Relaxed structures from a DFT study of the step H* + H* → H2(g) (with both atoms from the first of two neighbouring top atoms that aren't dimerised (SiH-H and SiH-H); each site atom also has an outer H) on H-covered Ge(001)-2×1, with its top layer of Si

They can include metastable forms, forms that only their symmetry keeps from distorting, and reference structures, such as a clean host or a free molecule. Many lattices were held, and may come from another functional. Learned potentials proposed many of the starting structures, and made any amorphous part.

A slab (96 Ge, 50 H and 16 Si atoms), relaxed in r2SCAN+rVV10 with the first 64 atoms held:
162
Lattice="16.001 0 0 0 16.001 0 0 0 21" pbc="T T F"
H 2 0.829 4.75
H 6 0.829 4.75
H 10.001 0.829 4.75
H 14.001 0.829 4.75
H 2 3.171 4.75
H 6 3.171 4.75
H 10.001 3.171 4.75
H 14.001 3.171 4.75
H 2 4.829 4.75
H 6 4.829 4.75
H 10.001 4.829 4.75
H 14.001 4.829 4.75
H 2 7.171 4.75
H 6 7.171 4.75
H 10.001 7.171 4.75
H 14.001 7.171 4.75
H 2 8.83 4.75
H 6 8.83 4.75
H 10.001 8.83 4.75
H 14.001 8.83 4.75
H 2 11.172 4.75
H 6 11.172 4.75
H 10.001 11.172 4.75
H 14.001 11.172 4.75
H 2 12.83 4.75
H 6 12.83 4.75
H 10.001 12.83 4.75
H 14.001 12.83 4.75
H 2 15.172 4.75
H 6 15.172 4.75
H 10.001 15.172 4.75
H 14.001 15.172 4.75
Ge 2 2 5.75
Ge 6 2 5.75
Ge 10.001 2 5.75
Ge 14.001 2 5.75
Ge 2 6 5.75
Ge 6 6 5.75
Ge 10.001 6 5.75
Ge 14.001 6 5.75
Ge 2 10.001 5.75
Ge 6 10.001 5.75
Ge 10.001 10.001 5.75
Ge 14.001 10.001 5.75
Ge 2 14.001 5.75
Ge 6 14.001 5.75
Ge 10.001 14.001 5.75
Ge 14.001 14.001 5.75
Ge 0 2 7.164
Ge 4 2 7.164
Ge 8.001 2 7.164
Ge 12.001 2 7.164
Ge 0 6 7.164
Ge 4 6 7.164
Ge 8.001 6 7.164
Ge 12.001 6 7.164
Ge 0 10.001 7.164
Ge 4 10.001 7.164
Ge 8.001 10.001 7.164
Ge 12.001 10.001 7.164
Ge 0 14.001 7.164
Ge 4 14.001 7.164
Ge 8.001 14.001 7.164
Ge 12.001 14.001 7.164
Ge 4.038 0 8.578
Ge 7.962 0 8.577
Ge 12.039 0 8.577
Ge 15.963 0 8.578
Ge 4.031 3.996 8.568
Ge 7.977 4.005 8.588
Ge 12.023 4.005 8.588
Ge 15.97 3.995 8.568
Ge 4.037 8 8.577
Ge 7.958 8.001 8.579
Ge 12.043 8 8.579
Ge 15.964 8 8.576
Ge 4.031 12.005 8.568
Ge 7.978 11.996 8.588
Ge 12.024 11.996 8.588
Ge 15.97 12.006 8.568
Ge 2 0 9.894
Ge 10.001 0 9.893
Ge 2 3.999 9.893
Ge 2 8 9.895
Ge 10.001 8.001 9.893
Ge 2 12.002 9.894
Ge 10 4.04 9.951
Ge 10.001 11.961 9.951
Ge 6.001 0.001 10.095
Ge 14 0 10.095
Ge 5.991 3.985 10.068
Ge 14.01 3.984 10.067
Ge 5.996 8.001 10.094
Ge 14.006 8 10.094
Ge 5.991 12.017 10.067
Ge 14.01 12.016 10.068
Ge 2 2 11.257
Ge 10.001 2.002 11.263
Ge 2 6 11.257
Ge 10 6.066 11.336
Ge 10.001 9.935 11.336
Ge 2 10.001 11.257
Ge 2 14.001 11.257
Ge 10 13.999 11.263
Ge 5.984 5.97 11.528
Ge 14.017 5.969 11.528
Ge 5.984 10.032 11.527
Ge 14.017 10.031 11.528
Ge 6 2.002 11.561
Ge 14.002 2.001 11.561
Ge 5.999 14 11.56
Ge 14.001 14 11.561
Ge 0.134 2.001 12.846
Ge 3.866 2.001 12.846
Ge 8.135 1.999 12.85
Ge 11.866 1.999 12.85
Ge 0.132 5.997 12.838
Ge 3.869 5.997 12.838
Ge 0.132 10.004 12.839
Ge 3.869 10.005 12.838
Ge 0.134 14 12.846
Ge 3.866 14 12.846
Ge 8.135 14.002 12.85
Ge 11.866 14.002 12.85
Ge 8.077 5.991 12.856
Ge 11.925 5.991 12.855
Ge 8.076 10.01 12.855
Ge 11.924 10.01 12.856
Si 0.796 0 14.044
Si 3.204 0 14.044
Si 0.796 4.002 14.043
Si 3.204 4.002 14.043
Si 11.209 4.002 14.05
Si 0.795 8 14.031
Si 3.206 8.001 14.031
Si 0.796 11.999 14.043
Si 3.204 12 14.043
Si 8.792 11.999 14.05
Si 8.796 0 14.051
Si 11.205 0 14.051
Si 8.793 4.001 14.05
Si 11.208 11.999 14.05
Si 7.893 8.001 14.176
Si 12.109 8 14.176
H 6.513 8.001 14.745
H 13.49 8 14.743
H 8.842 8.001 15.32
H 11.161 8 15.321
H 0.295 4.003 15.449
H 3.706 4.004 15.449
H 0.302 8 15.44
H 3.698 8.001 15.44
H 0.295 11.997 15.449
H 3.706 11.998 15.449
H 0.297 -0.001 15.451
H 3.704 0.001 15.45
H 8.296 -0.001 15.457
H 11.705 0.001 15.457
H 8.305 3.993 15.461
H 11.697 3.995 15.461
H 8.304 12.006 15.46
H 11.696 12.008 15.461

A slab (96 Ge, 50 H and 16 Si atoms), relaxed in rev-vdW-DF2 with the first 64 atoms held:
162
Lattice="16.001 0 0 0 16.001 0 0 0 21" pbc="T T F"
H 2 0.829 4.75
H 6 0.829 4.75
H 10.001 0.829 4.75
H 14.001 0.829 4.75
H 2 3.171 4.75
H 6 3.171 4.75
H 10.001 3.171 4.75
H 14.001 3.171 4.75
H 2 4.829 4.75
H 6 4.829 4.75
H 10.001 4.829 4.75
H 14.001 4.829 4.75
H 2 7.171 4.75
H 6 7.171 4.75
H 10.001 7.171 4.75
H 14.001 7.171 4.75
H 2 8.83 4.75
H 6 8.83 4.75
H 10.001 8.83 4.75
H 14.001 8.83 4.75
H 2 11.172 4.75
H 6 11.172 4.75
H 10.001 11.172 4.75
H 14.001 11.172 4.75
H 2 12.83 4.75
H 6 12.83 4.75
H 10.001 12.83 4.75
H 14.001 12.83 4.75
H 2 15.172 4.75
H 6 15.172 4.75
H 10.001 15.172 4.75
H 14.001 15.172 4.75
Ge 2 2 5.75
Ge 6 2 5.75
Ge 10.001 2 5.75
Ge 14.001 2 5.75
Ge 2 6 5.75
Ge 6 6 5.75
Ge 10.001 6 5.75
Ge 14.001 6 5.75
Ge 2 10.001 5.75
Ge 6 10.001 5.75
Ge 10.001 10.001 5.75
Ge 14.001 10.001 5.75
Ge 2 14.001 5.75
Ge 6 14.001 5.75
Ge 10.001 14.001 5.75
Ge 14.001 14.001 5.75
Ge 0 2 7.164
Ge 4 2 7.164
Ge 8.001 2 7.164
Ge 12.001 2 7.164
Ge 0 6 7.164
Ge 4 6 7.164
Ge 8.001 6 7.164
Ge 12.001 6 7.164
Ge 0 10.001 7.164
Ge 4 10.001 7.164
Ge 8.001 10.001 7.164
Ge 12.001 10.001 7.164
Ge 0 14.001 7.164
Ge 4 14.001 7.164
Ge 8.001 14.001 7.164
Ge 12.001 14.001 7.164
Ge 4.039 0 8.621
Ge 7.96 0 8.62
Ge 12.041 0 8.62
Ge 15.962 0 8.621
Ge 4.03 3.996 8.611
Ge 7.98 4.005 8.63
Ge 12.021 4.005 8.63
Ge 15.971 3.996 8.611
Ge 4.037 8 8.619
Ge 7.951 8.001 8.621
Ge 12.05 8 8.621
Ge 15.964 8.001 8.619
Ge 4.03 12.005 8.611
Ge 7.98 11.996 8.63
Ge 12.022 11.996 8.63
Ge 15.971 12.005 8.611
Ge 2 0 9.978
Ge 10 0 9.975
Ge 2 4 9.979
Ge 10 4.045 10.037
Ge 2 8 9.978
Ge 10.001 8 9.964
Ge 2 12.001 9.979
Ge 10.001 11.956 10.037
Ge 5.992 3.983 10.144
Ge 14.01 3.982 10.143
Ge 5.992 12.019 10.143
Ge 14.009 12.018 10.144
Ge 6 0 10.175
Ge 14.001 0 10.175
Ge 5.993 8.001 10.177
Ge 14.009 8 10.177
Ge 2 2 11.382
Ge 10.001 2.002 11.384
Ge 2 5.999 11.382
Ge 2.001 10.001 11.382
Ge 2 14.001 11.382
Ge 10 13.999 11.384
Ge 10.001 6.074 11.457
Ge 10.001 9.927 11.457
Ge 5.986 5.967 11.644
Ge 14.015 5.966 11.643
Ge 5.986 10.035 11.643
Ge 14.016 10.034 11.644
Ge 6 2.002 11.678
Ge 14.002 2.002 11.678
Ge 5.999 13.999 11.678
Ge 14.002 13.999 11.678
Ge 0.131 2.001 13.005
Ge 3.869 2.001 13.005
Ge 8.133 1.999 13.006
Ge 11.868 1.999 13.006
Ge 0.127 5.997 12.996
Ge 3.874 5.997 12.995
Ge 8.076 5.992 13.013
Ge 11.927 5.992 13.012
Ge 0.127 10.004 12.995
Ge 3.874 10.004 12.996
Ge 8.075 10.009 13.012
Ge 11.926 10.009 13.013
Ge 0.131 14 13.005
Ge 3.869 14 13.005
Ge 8.133 14.001 13.006
Ge 11.868 14.001 13.006
Si 0.794 0 14.229
Si 3.206 0 14.228
Si 8.795 0 14.234
Si 11.206 0 14.234
Si 0.794 4.003 14.227
Si 3.206 4.003 14.227
Si 8.793 4.002 14.233
Si 11.21 4.002 14.232
Si 0.793 8 14.213
Si 3.207 8 14.213
Si 0.794 11.998 14.227
Si 3.206 11.998 14.227
Si 8.792 11.999 14.232
Si 11.209 11.999 14.233
Si 7.884 8.001 14.362
Si 12.118 8 14.362
H 6.494 8.001 14.94
H 13.508 8 14.939
H 8.846 8.002 15.512
H 11.157 7.999 15.513
H 0.278 -0.001 15.643
H 3.723 0.001 15.643
H 8.277 -0.001 15.648
H 11.724 0.001 15.648
H 0.276 4.004 15.642
H 3.725 4.006 15.641
H 0.283 8 15.63
H 3.718 8.001 15.63
H 0.276 11.995 15.641
H 3.724 11.997 15.641
H 8.286 3.994 15.651
H 11.717 3.997 15.651
H 8.284 12.004 15.651
H 11.716 12.007 15.651

A slab (96 Ge, 50 H and 16 Si atoms), relaxed in PBEsol with the first 64 atoms held:
162
Lattice="16.001 0 0 0 16.001 0 0 0 21" pbc="T T F"
H 2 0.829 4.75
H 6 0.829 4.75
H 10.001 0.829 4.75
H 14.001 0.829 4.75
H 2 3.171 4.75
H 6 3.171 4.75
H 10.001 3.171 4.75
H 14.001 3.171 4.75
H 2 4.829 4.75
H 6 4.829 4.75
H 10.001 4.829 4.75
H 14.001 4.829 4.75
H 2 7.171 4.75
H 6 7.171 4.75
H 10.001 7.171 4.75
H 14.001 7.171 4.75
H 2 8.83 4.75
H 6 8.83 4.75
H 10.001 8.83 4.75
H 14.001 8.83 4.75
H 2 11.172 4.75
H 6 11.172 4.75
H 10.001 11.172 4.75
H 14.001 11.172 4.75
H 2 12.83 4.75
H 6 12.83 4.75
H 10.001 12.83 4.75
H 14.001 12.83 4.75
H 2 15.172 4.75
H 6 15.172 4.75
H 10.001 15.172 4.75
H 14.001 15.172 4.75
Ge 2 2 5.75
Ge 6 2 5.75
Ge 10.001 2 5.75
Ge 14.001 2 5.75
Ge 2 6 5.75
Ge 6 6 5.75
Ge 10.001 6 5.75
Ge 14.001 6 5.75
Ge 2 10.001 5.75
Ge 6 10.001 5.75
Ge 10.001 10.001 5.75
Ge 14.001 10.001 5.75
Ge 2 14.001 5.75
Ge 6 14.001 5.75
Ge 10.001 14.001 5.75
Ge 14.001 14.001 5.75
Ge 0 2 7.164
Ge 4 2 7.164
Ge 8.001 2 7.164
Ge 12.001 2 7.164
Ge 0 6 7.164
Ge 4 6 7.164
Ge 8.001 6 7.164
Ge 12.001 6 7.164
Ge 0 10.001 7.164
Ge 4 10.001 7.164
Ge 8.001 10.001 7.164
Ge 12.001 10.001 7.164
Ge 0 14.001 7.164
Ge 4 14.001 7.164
Ge 8.001 14.001 7.164
Ge 12.001 14.001 7.164
Ge 4.04 0 8.591
Ge 7.959 0 8.59
Ge 12.042 0 8.589
Ge 15.961 0 8.591
Ge 4.032 3.996 8.58
Ge 7.977 4.005 8.6
Ge 12.024 4.005 8.6
Ge 15.97 3.996 8.58
Ge 4.038 8 8.588
Ge 7.955 8.001 8.59
Ge 12.047 8 8.59
Ge 15.963 8.001 8.588
Ge 4.032 12.005 8.58
Ge 7.977 11.996 8.6
Ge 12.024 11.996 8.6
Ge 15.969 12.005 8.58
Ge 2 0 9.919
Ge 10.001 0 9.915
Ge 2 3.999 9.918
Ge 2 8 9.918
Ge 10.001 8 9.911
Ge 2 12.002 9.918
Ge 10.001 4.042 9.975
Ge 10.001 11.959 9.975
Ge 6 0 10.119
Ge 14.001 0 10.12
Ge 5.992 3.983 10.09
Ge 14.01 3.982 10.09
Ge 5.995 8.001 10.119
Ge 14.006 8 10.118
Ge 5.991 12.019 10.09
Ge 14.01 12.018 10.091
Ge 2 2 11.295
Ge 10.001 2.002 11.297
Ge 2 5.999 11.293
Ge 2.001 10.002 11.293
Ge 2 14.001 11.295
Ge 10.001 13.999 11.297
Ge 10.001 6.068 11.37
Ge 10.001 9.933 11.37
Ge 6 2.001 11.596
Ge 14.001 2.001 11.596
Ge 5.986 5.969 11.561
Ge 14.015 5.968 11.56
Ge 5.986 10.033 11.56
Ge 14.016 10.032 11.561
Ge 6 14 11.596
Ge 14.001 14 11.596
Ge 0.134 2 12.891
Ge 3.866 2.001 12.891
Ge 8.136 1.999 12.892
Ge 11.866 1.999 12.892
Ge 0.13 5.996 12.88
Ge 3.87 5.996 12.88
Ge 8.077 5.991 12.9
Ge 11.924 5.991 12.899
Ge 0.13 10.004 12.879
Ge 3.87 10.005 12.88
Ge 8.077 10.01 12.899
Ge 11.924 10.01 12.9
Ge 0.134 14 12.891
Ge 3.866 14.001 12.891
Ge 8.136 14.002 12.892
Ge 11.865 14.002 12.892
Si 0.8 0 14.089
Si 3.2 0 14.089
Si 8.801 0 14.094
Si 11.2 0 14.094
Si 0.801 4.002 14.086
Si 3.199 4.003 14.085
Si 8.798 4.001 14.092
Si 11.203 4.001 14.092
Si 0.798 8 14.072
Si 3.203 8.001 14.072
Si 0.801 11.998 14.085
Si 3.2 11.999 14.086
Si 8.798 12 14.092
Si 11.203 12 14.092
Si 7.9 8.001 14.225
Si 12.101 8 14.225
H 6.511 8.001 14.812
H 13.491 8 14.811
H 8.874 8.002 15.37
H 11.128 7.999 15.37
H 0.3 -0.001 15.511
H 3.7 0.001 15.511
H 8.299 -0.001 15.515
H 11.702 0.001 15.515
H 0.299 4.004 15.507
H 3.702 4.006 15.507
H 8.309 3.992 15.518
H 11.692 3.994 15.518
H 0.299 8 15.494
H 3.701 8.001 15.494
H 0.299 11.995 15.507
H 3.701 11.997 15.507
H 8.309 12.007 15.518
H 11.692 12.009 15.518
